Relaxed crystal structures

Ba3Ta4O12 (Im-3m), relaxed in r2SCAN:
{"group": "Im-3m", "cell": {"a": 8.09}, "sites": [["Ba", "6b", 0, 0.5, 0.5], ["Ta", "8c", 0.25, 0.25, 0.25], ["O", "24h", 0, 0.2538, 0.2538]]}

Ca3Ta4O12 (Im-3m), relaxed in r2SCAN:
{"group": "Im-3m", "cell": {"a": 7.927}, "sites": [["Ca", "6b", 0, 0.5, 0.5], ["Ta", "8c", 0.25, 0.25, 0.25], ["O", "24h", 0, 0.2571, 0.2571]]}

Sr3Ta4O12 (Im-3m), relaxed in r2SCAN:
{"group": "Im-3m", "cell": {"a": 7.99}, "sites": [["Sr", "6b", 0, 0.5, 0.5], ["Ta", "8c", 0.25, 0.25, 0.25], ["O", "24h", 0, 0.2559, 0.2559]]}

Sr3Nb4O12 (Im-3m), relaxed in r2SCAN:
{"group": "Im-3m", "cell": {"a": 7.999}, "sites": [["Sr", "6b", 0, 0.5, 0.5], ["Nb", "8c", 0.25, 0.25, 0.25], ["O", "24h", 0, 0.2561, 0.2561]]}

Ba3Nb4O12 (Im-3m), relaxed in r2SCAN:
{"group": "Im-3m", "cell": {"a": 8.104}, "sites": [["Ba", "6b", 0, 0.5, 0.5], ["Nb", "8c", 0.25, 0.25, 0.25], ["O", "24h", 0, 0.2541, 0.2541]]}

Y3Ti4O12 (Im-3m), relaxed in r2SCAN:
{"group": "Im-3m", "cell": {"a": 7.673}, "sites": [["Y", "6b", 0, 0.5, 0.5], ["Ti", "8c", 0.25, 0.25, 0.25], ["O", "24h", 0, 0.2614, 0.2614]]}
